Relaxed structures from a DFT study of Al(CH3CH(CH2)CH3)2(Me-amd) adsorbed on Al/Sc-terminated Al3Sc(111)

They can include metastable forms and reference structures, such as a clean host or a free molecule. Learned potentials proposed many of the starting structures, and made any amorphous part.

A slab (Al85C12H27N2Sc28), relaxed in rev-vdW-DF2 with the first 56 atoms held:
154
Lattice="15.3199 0 0 -7.66 13.2674 0 0 0 27.5" pbc="T T F"
Sc 0 0 6
Al 7.66 0 6
Al 2.736 0.948 6
Al 10.396 0.948 6
Sc 5.471 1.895 6
Al 13.131 1.895 6
Al 0.547 2.843 6
Al 8.207 2.843 6
Al 3.283 3.791 6
Sc 10.943 3.791 6
Al -1.641 4.738 6
Al 6.019 4.738 6
Sc 1.094 5.686 6
Al 8.754 5.686 6
Al -3.83 6.634 6
Al 3.83 6.634 6
Al -1.094 7.581 6
Sc 6.566 7.581 6
Al 1.641 8.529 6
Al 9.301 8.529 6
Sc -3.283 9.477 6
Al 4.377 9.477 6
Al -0.547 10.424 6
Al 7.113 10.424 6
Al -5.471 11.372 6
Sc 2.189 11.372 6
Al -2.736 12.32 6
Al 4.924 12.32 6
Al 6.019 0.316 8.364
Al 13.678 0.316 8.364
Al 1.094 1.264 8.364
Sc 8.754 1.264 8.364
Al 3.83 2.211 8.364
Al 11.49 2.211 8.364
Sc -1.094 3.159 8.364
Al 6.566 3.159 8.364
Al 1.641 4.107 8.364
Al 9.301 4.107 8.364
Sc 4.377 5.054 8.364
Al 12.037 5.054 8.364
Al -0.547 6.002 8.364
Al 7.113 6.002 8.364
Al 2.189 6.95 8.364
Sc 9.848 6.95 8.364
Al -2.736 7.897 8.364
Al 4.924 7.897 8.364
Sc 0 8.845 8.364
Al 7.66 8.845 8.364
Al -4.924 9.793 8.364
Al 2.736 9.793 8.364
Al -2.189 10.74 8.364
Sc 5.471 10.74 8.364
Al 0.547 11.688 8.364
Al 8.207 11.688 8.364
Sc -4.377 12.636 8.364
Al 3.283 12.636 8.364
Sc 12.039 0.636 10.721
Sc 2.193 2.526 10.716
Sc 7.658 4.423 10.717
Sc -2.189 6.318 10.7
Sc 3.288 8.221 10.717
Al 1.103 10.093 10.738
Sc 8.748 10.114 10.709
Al 4.36 0.602 10.777
Al -0.556 1.62 10.781
Al 7.149 1.572 10.779
Al 9.836 2.511 10.797
Al 4.914 3.504 10.777
Al 12.609 3.473 10.783
Al -0.003 4.409 10.783
Al 2.761 5.366 10.787
Al 10.386 5.386 10.767
Al 5.449 6.297 10.779
Al 0.552 7.279 10.773
Al 8.242 7.261 10.775
Al -4.392 8.204 10.796
Al -1.626 9.142 10.823
Al 6.011 9.193 10.772
Al -3.83 11.05 10.794
Al 3.885 11.059 10.76
Sc -1.082 11.976 10.805
Al 6.548 11.99 10.776
Al -5.979 12.949 10.778
Al 1.637 12.987 10.756
Sc 2.212 11.399 13.011
Sc -0.005 0.015 13.063
Sc 5.474 1.912 13.07
Sc 10.952 3.826 13.141
Al -1.615 4.73 13.147
Sc 1.105 5.695 13.142
Sc 6.565 7.594 13.064
Al 7.711 0.06 13.21
Al 13.153 1.923 13.247
Al 8.214 2.838 13.25
Al 3.304 3.813 13.248
Al 8.753 5.731 13.207
Al 3.856 6.634 13.22
Al 11.466 6.661 13.187
Al -1.099 7.569 13.164
Al 9.28 8.507 13.183
Al 1.636 8.588 13.153
Al -5.494 11.429 13.188
Al -2.815 12.385 13.171
Al 2.73 0.957 13.272
Al 10.4 0.974 13.265
Al 0.535 2.852 13.255
Al 6.004 4.755 13.265
Sc -3.285 9.476 13.259
Al 4.392 9.511 13.264
Al 7.097 10.447 13.261
Al 4.932 12.313 13.261
Al -0.493 10.393 13.458
H 11.9 4.147 15.334
H 0.176 5.742 15.335
N -0.782 10.591 15.434
H 10.131 4.51 15.594
H 1.976 5.912 15.623
N -2.933 9.691 15.603
H 1.29 10.777 15.634
Al -2.301 7.664 15.676
H 0.966 8.149 15.674
H -4.957 9.149 15.813
C 11.08 4.228 16.085
C 0.967 6.045 16.06
C -1.933 10.504 16.081
H -4.651 10.87 16.105
C 0.381 11.143 16.143
H 0.401 12.246 16.128
H 10.53 6.921 16.16
C -4.249 9.856 16.264
H 10.953 3.228 16.528
C 0.741 7.481 16.533
C -3.823 6.72 16.657
H 0.883 5.323 16.89
C -0.715 7.706 16.951
H -1.707 4.782 17.073
C 11.484 5.253 17.151
H 0.435 10.787 17.183
H -3.086 11.875 17.246
H 2.782 7.673 17.303
H -4.209 9.647 17.346
C -2.17 11.275 17.351
H -0.786 8.682 17.47
H -3.834 7.351 17.574
C 1.743 7.816 17.643
H -1.348 11.955 17.582
H -0.971 6.96 17.725
C -2.531 4.8 17.806
H 10.695 5.191 17.928
H 1.637 8.86 17.977
H 12.686 3.782 18.215
H -2.326 10.598 18.206
H 1.58 7.167 18.52
H -2.237 5.465 18.632

A slab (Al85C12H27N2Sc28), relaxed in rev-vdW-DF2 with the first 56 atoms held:
154
Lattice="15.3199 0 0 -7.66 13.2674 0 0 0 27.5" pbc="T T F"
Sc 0 0 6
Al 7.66 0 6
Al 2.736 0.948 6
Al 10.396 0.948 6
Sc 5.471 1.895 6
Al 13.131 1.895 6
Al 0.547 2.843 6
Al 8.207 2.843 6
Al 3.283 3.791 6
Sc 10.943 3.791 6
Al -1.641 4.738 6
Al 6.019 4.738 6
Sc 1.094 5.686 6
Al 8.754 5.686 6
Al -3.83 6.634 6
Al 3.83 6.634 6
Al -1.094 7.581 6
Sc 6.566 7.581 6
Al 1.641 8.529 6
Al 9.301 8.529 6
Sc -3.283 9.477 6
Al 4.377 9.477 6
Al -0.547 10.424 6
Al 7.113 10.424 6
Al -5.471 11.372 6
Sc 2.189 11.372 6
Al -2.736 12.32 6
Al 4.924 12.32 6
Al 6.019 0.316 8.364
Al 13.678 0.316 8.364
Al 1.094 1.264 8.364
Sc 8.754 1.264 8.364
Al 3.83 2.211 8.364
Al 11.49 2.211 8.364
Sc -1.094 3.159 8.364
Al 6.566 3.159 8.364
Al 1.641 4.107 8.364
Al 9.301 4.107 8.364
Sc 4.377 5.054 8.364
Al 12.037 5.054 8.364
Al -0.547 6.002 8.364
Al 7.113 6.002 8.364
Al 2.189 6.95 8.364
Sc 9.848 6.95 8.364
Al -2.736 7.897 8.364
Al 4.924 7.897 8.364
Sc 0 8.845 8.364
Al 7.66 8.845 8.364
Al -4.924 9.793 8.364
Al 2.736 9.793 8.364
Al -2.189 10.74 8.364
Sc 5.471 10.74 8.364
Al 0.547 11.688 8.364
Al 8.207 11.688 8.364
Sc -4.377 12.636 8.364
Al 3.283 12.636 8.364
Sc 12.037 0.632 10.724
Sc 2.19 2.528 10.724
Al 10.408 5.394 10.748
Sc -2.188 6.314 10.726
Sc 3.273 8.214 10.713
Sc 8.76 10.117 10.7
Sc -1.092 12.01 10.727
Al 4.356 0.61 10.782
Al -0.552 1.601 10.782
Al 7.148 1.583 10.779
Al 9.832 2.508 10.759
Al 4.918 3.51 10.775
Al 12.634 3.459 10.764
Al -0.016 4.397 10.777
Sc 7.681 4.453 10.806
Al 2.773 5.361 10.781
Al 5.47 6.327 10.794
Al 0.53 7.292 10.778
Al 8.223 7.284 10.805
Al -4.383 8.196 10.758
Al -1.608 9.157 10.777
Al 6.012 9.18 10.798
Al 1.068 10.088 10.779
Al -3.83 11.083 10.768
Al 3.865 11.051 10.779
Al 6.547 11.991 10.761
Al -5.989 12.952 10.775
Al 1.63 12.984 10.78
Sc 10.955 3.772 13.019
Sc 5.465 1.885 13.069
Sc 1.081 5.676 13.065
Al 9.308 8.528 13.133
Sc -3.281 9.473 13.062
Sc 2.182 11.368 13.066
Sc 7.658 13.244 13.081
Al 8.228 2.784 13.212
Al 5.918 4.715 13.174
Al 3.788 6.596 13.19
Al 11.475 6.611 13.209
Sc 6.56 7.584 13.237
Al 4.363 9.518 13.188
Al 7.096 10.41 13.196
Al -5.45 11.379 13.192
Al 4.924 12.29 13.236
Al 7.674 0.012 13.269
Al 2.735 0.918 13.268
Al 10.386 0.941 13.26
Al 13.143 1.9 13.269
Al 0.526 2.828 13.27
Al 3.271 3.79 13.277
Al -1.637 4.7 13.255
Al -1.093 7.59 13.265
Al 1.614 8.523 13.264
Al -0.55 10.402 13.263
Al -2.759 12.317 13.266
Al 8.822 5.719 13.491
H 7.464 12.128 15.393
N 8.456 5.626 15.463
N 6.785 7.259 15.635
Al 8.004 8.937 15.625
H 10.298 4.666 15.681
H 5.065 8.464 15.797
H -4.808 9.229 15.93
H 8.912 3.626 16.112
C 7.394 6.11 16.088
H 4.761 6.754 16.137
H 10.148 7.527 16.139
C 9.307 4.655 16.166
C 5.485 7.572 16.277
H 5.935 10.368 16.325
C 9.807 8.537 16.436
H -5.699 11.492 16.478
C 7.461 11.873 16.485
C 7.003 10.407 16.6
H 5.459 12.709 16.729
H -6.146 13.166 16.87
H 14.431 0.61 17.034
H 5.79 5.046 16.982
C -6.442 12.114 17.003
H 9.464 4.935 17.219
C 6.467 12.825 17.157
C 6.797 5.394 17.268
H 5.591 7.786 17.355
H 7.378 4.517 17.561
H 7.044 10.127 17.675
H -3.215 9.175 17.831
C 9.975 8.708 17.957
H 6.677 6.053 18.138
H -3.568 7.458 18.128
H -6.382 11.88 18.079
H -5.613 9.745 18.224
H 6.404 12.611 18.237
C -3.884 8.487 18.37
H 9.271 6.724 18.52
H 7.992 7.97 18.514
C 9.052 7.781 18.75
H -3.736 8.643 19.451
H 9.18 7.916 19.835

A slab (Al85C12H27N2Sc28), relaxed in rev-vdW-DF2 with the first 56 atoms held:
154
Lattice="15.3199 0 0 -7.66 13.2674 0 0 0 27.5" pbc="T T F"
Sc 0 0 6
Al 7.66 0 6
Al 2.736 0.948 6
Al 10.396 0.948 6
Sc 5.471 1.895 6
Al 13.131 1.895 6
Al 0.547 2.843 6
Al 8.207 2.843 6
Al 3.283 3.791 6
Sc 10.943 3.791 6
Al -1.641 4.738 6
Al 6.019 4.738 6
Sc 1.094 5.686 6
Al 8.754 5.686 6
Al -3.83 6.634 6
Al 3.83 6.634 6
Al -1.094 7.581 6
Sc 6.566 7.581 6
Al 1.641 8.529 6
Al 9.301 8.529 6
Sc -3.283 9.477 6
Al 4.377 9.477 6
Al -0.547 10.424 6
Al 7.113 10.424 6
Al -5.471 11.372 6
Sc 2.189 11.372 6
Al -2.736 12.32 6
Al 4.924 12.32 6
Al 6.019 0.316 8.364
Al 13.678 0.316 8.364
Al 1.094 1.264 8.364
Sc 8.754 1.264 8.364
Al 3.83 2.211 8.364
Al 11.49 2.211 8.364
Sc -1.094 3.159 8.364
Al 6.566 3.159 8.364
Al 1.641 4.107 8.364
Al 9.301 4.107 8.364
Sc 4.377 5.054 8.364
Al 12.037 5.054 8.364
Al -0.547 6.002 8.364
Al 7.113 6.002 8.364
Al 2.189 6.95 8.364
Sc 9.848 6.95 8.364
Al -2.736 7.897 8.364
Al 4.924 7.897 8.364
Sc 0 8.845 8.364
Al 7.66 8.845 8.364
Al -4.924 9.793 8.364
Al 2.736 9.793 8.364
Al -2.189 10.74 8.364
Sc 5.471 10.74 8.364
Al 0.547 11.688 8.364
Al 8.207 11.688 8.364
Sc -4.377 12.636 8.364
Al 3.283 12.636 8.364
Sc 12.044 0.643 10.702
Sc 2.193 2.532 10.718
Sc 7.664 4.426 10.724
Sc -2.192 6.311 10.707
Al 6.027 9.184 10.743
Sc 8.752 10.11 10.718
Sc -1.1 12.01 10.707
Al 4.352 0.612 10.773
Al -0.548 1.608 10.773
Al 7.153 1.579 10.778
Al 9.828 2.506 10.777
Al 4.918 3.51 10.779
Al 12.624 3.47 10.777
Al -0.012 4.402 10.787
Al 2.758 5.375 10.778
Al 10.387 5.396 10.775
Al 5.456 6.298 10.759
Al 0.536 7.282 10.771
Al 8.258 7.256 10.765
Al -4.393 8.199 10.789
Sc 3.299 8.242 10.808
Al -1.622 9.153 10.77
Al 1.072 10.099 10.817
Al -3.839 11.072 10.782
Al 3.841 11.078 10.808
Al 6.543 11.986 10.776
Al -5.982 12.947 10.78
Al 1.639 12.966 10.796
Sc 6.587 7.569 13.019
Sc 0.001 -0.001 13.064
Sc 5.476 1.896 13.062
Sc 10.946 3.794 13.063
Sc 1.094 5.668 13.143
Sc -3.272 9.484 13.14
Al 7.657 0.045 13.192
Al 10.383 0.98 13.188
Al 0.522 2.831 13.235
Al 3.318 3.792 13.227
Al -1.642 4.71 13.243
Al 3.894 6.563 13.177
Al 11.469 6.628 13.229
Al -1.1 7.584 13.154
Al 1.573 8.522 13.161
Al -0.564 10.425 13.194
Al 7.089 10.415 13.196
Al -5.477 11.389 13.245
Al 4.94 12.325 13.17
Al -2.764 12.351 13.199
Al 2.737 0.931 13.261
Al 13.14 1.904 13.255
Al 8.219 2.829 13.265
Al 6.024 4.735 13.27
Al 8.771 5.705 13.268
Al 9.314 8.509 13.255
Sc 2.17 11.353 13.259
Al 4.408 9.47 13.465
H 0.579 6.469 15.294
H -2.609 8.819 15.337
N 4.296 9.63 15.463
H 1.636 4.995 15.568
H 5.474 7.911 15.638
H -3.144 10.554 15.556
N 2.485 11.099 15.617
H 3.058 6.992 15.673
Al 1.011 9.586 15.668
H 1.059 12.636 15.807
C 1.235 5.927 16.014
C -2.935 9.596 16.068
C 3.661 10.589 16.116
H -0.851 11.401 16.135
H 2.717 13.164 16.14
C 5.339 8.87 16.168
H 6.308 9.396 16.175
C 2.003 12.335 16.278
C 2.352 6.841 16.518
H -3.874 9.238 16.516
C -0.557 10.46 16.636
H 0.56 5.619 16.83
C 1.795 8.203 16.939
H -1.231 7.668 17.091
C -1.846 9.762 17.134
H 5.043 8.626 17.199
H 3.534 5.168 17.291
H 4.361 12.234 17.278
C 4.203 11.151 17.401
H 1.813 12.196 17.355
H 2.58 8.751 17.495
C 3.121 6.131 17.637
H -0.013 10.784 17.551
H 0.997 8.032 17.683
H 5.157 10.703 17.684
C -1.61 8.411 17.813
H -2.287 10.433 17.899
H 3.958 6.745 18.002
H -2.55 8.017 18.23
H 3.489 11.024 18.23
H 2.457 5.929 18.494
H -0.884 8.49 18.636

A slab (Al85C12H27N2Sc28), relaxed in rev-vdW-DF2 with the first 56 atoms held:
154
Lattice="15.3199 0 0 -7.66 13.2674 0 0 0 27.5" pbc="T T F"
Sc 0 0 6
Al 7.66 0 6
Al 2.736 0.948 6
Al 10.396 0.948 6
Sc 5.471 1.895 6
Al 13.131 1.895 6
Al 0.547 2.843 6
Al 8.207 2.843 6
Al 3.283 3.791 6
Sc 10.943 3.791 6
Al -1.641 4.738 6
Al 6.019 4.738 6
Sc 1.094 5.686 6
Al 8.754 5.686 6
Al -3.83 6.634 6
Al 3.83 6.634 6
Al -1.094 7.581 6
Sc 6.566 7.581 6
Al 1.641 8.529 6
Al 9.301 8.529 6
Sc -3.283 9.477 6
Al 4.377 9.477 6
Al -0.547 10.424 6
Al 7.113 10.424 6
Al -5.471 11.372 6
Sc 2.189 11.372 6
Al -2.736 12.32 6
Al 4.924 12.32 6
Al 6.019 0.316 8.364
Al 13.678 0.316 8.364
Al 1.094 1.264 8.364
Sc 8.754 1.264 8.364
Al 3.83 2.211 8.364
Al 11.49 2.211 8.364
Sc -1.094 3.159 8.364
Al 6.566 3.159 8.364
Al 1.641 4.107 8.364
Al 9.301 4.107 8.364
Sc 4.377 5.054 8.364
Al 12.037 5.054 8.364
Al -0.547 6.002 8.364
Al 7.113 6.002 8.364
Al 2.189 6.95 8.364
Sc 9.848 6.95 8.364
Al -2.736 7.897 8.364
Al 4.924 7.897 8.364
Sc 0 8.845 8.364
Al 7.66 8.845 8.364
Al -4.924 9.793 8.364
Al 2.736 9.793 8.364
Al -2.189 10.74 8.364
Sc 5.471 10.74 8.364
Al 0.547 11.688 8.364
Al 8.207 11.688 8.364
Sc -4.377 12.636 8.364
Al 3.283 12.636 8.364
Sc 12.039 0.628 10.722
Sc 2.179 2.531 10.711
Sc 7.66 4.426 10.699
Sc -2.182 6.327 10.719
Sc 3.286 8.213 10.726
Sc 8.758 10.11 10.72
Al 1.656 12.974 10.747
Al 4.377 0.642 10.791
Al -0.565 1.611 10.779
Al 7.132 1.597 10.813
Al 9.848 2.515 10.777
Al 4.918 3.494 10.8
Al 12.608 3.476 10.794
Al -0.029 4.402 10.782
Al 2.773 5.366 10.781
Al 10.401 5.384 10.772
Al 5.45 6.303 10.766
Al 0.541 7.297 10.779
Al 8.234 7.266 10.764
Al -4.4 8.188 10.782
Al -1.602 9.165 10.777
Al 6.016 9.183 10.78
Al 1.081 10.088 10.756
Al 3.883 11.04 10.762
Al -3.835 11.091 10.772
Sc -1.072 12.033 10.803
Al 6.552 11.979 10.776
Al -5.981 12.944 10.778
Sc 2.206 11.349 13.015
Sc 10.935 3.793 13.145
Sc 1.093 5.684 13.068
Al 8.768 5.71 13.121
Sc 6.57 7.567 13.081
Sc -3.284 9.47 13.066
Sc 7.648 13.26 13.063
Al 2.693 0.909 13.173
Al 10.374 0.918 13.191
Sc 5.469 1.892 13.242
Al 13.141 1.903 13.246
Al 8.204 2.849 13.159
Al 3.275 3.833 13.189
Al 6.003 4.736 13.223
Al 11.474 6.65 13.233
Al -0.52 10.36 13.208
Al -2.836 12.294 13.164
Al 0.523 2.84 13.264
Al -1.639 4.723 13.257
Al 3.842 6.61 13.262
Al -1.076 7.592 13.266
Al 1.638 8.521 13.259
Al 9.311 8.505 13.254
Al 4.394 9.482 13.273
Al 7.096 10.417 13.266
Al -5.482 11.374 13.276
Al 4.929 12.285 13.254
Al 7.719 0.01 13.461
H 10.094 4.494 15.351
N -0.269 13.155 15.435
N 5.698 1.49 15.593
H 1.61 12.256 15.611
H 11.13 3.039 15.707
Al 6.952 3.173 15.67
H 3.974 2.687 15.792
H 6.497 7.071 15.78
H 8.032 6.159 15.916
H 3.673 0.954 16.027
C 6.358 0.388 16.087
C 10.632 3.929 16.143
H 5.023 4.9 16.131
C 0.643 12.249 16.146
H 9.07 1.711 16.182
C 4.387 1.769 16.228
H 0.272 11.211 16.167
H 11.418 4.592 16.535
C 7.239 6.656 16.497
C 8.567 2.539 16.712
C 5.865 4.51 16.734
H 7.692 7.509 17.026
C 9.65 3.496 17.238
H 0.848 12.594 17.17
H 4.465 1.923 17.317
H -2.839 12.776 17.286
C -1.776 13.045 17.379
H 5.39 3.888 17.519
C 6.538 5.693 17.454
H 8.079 2.071 17.597
H 9.177 4.413 17.635
H -1.222 12.139 17.636
H 4.733 6.892 17.658
H 10.934 1.928 18.035
H 7.308 5.292 18.142
H 5.965 0.494 18.212
C 5.516 6.46 18.304
C 10.439 2.85 18.385
H 11.217 3.525 18.776
H 5.989 7.285 18.861
H 5.023 5.795 19.029
H 9.773 2.579 19.218
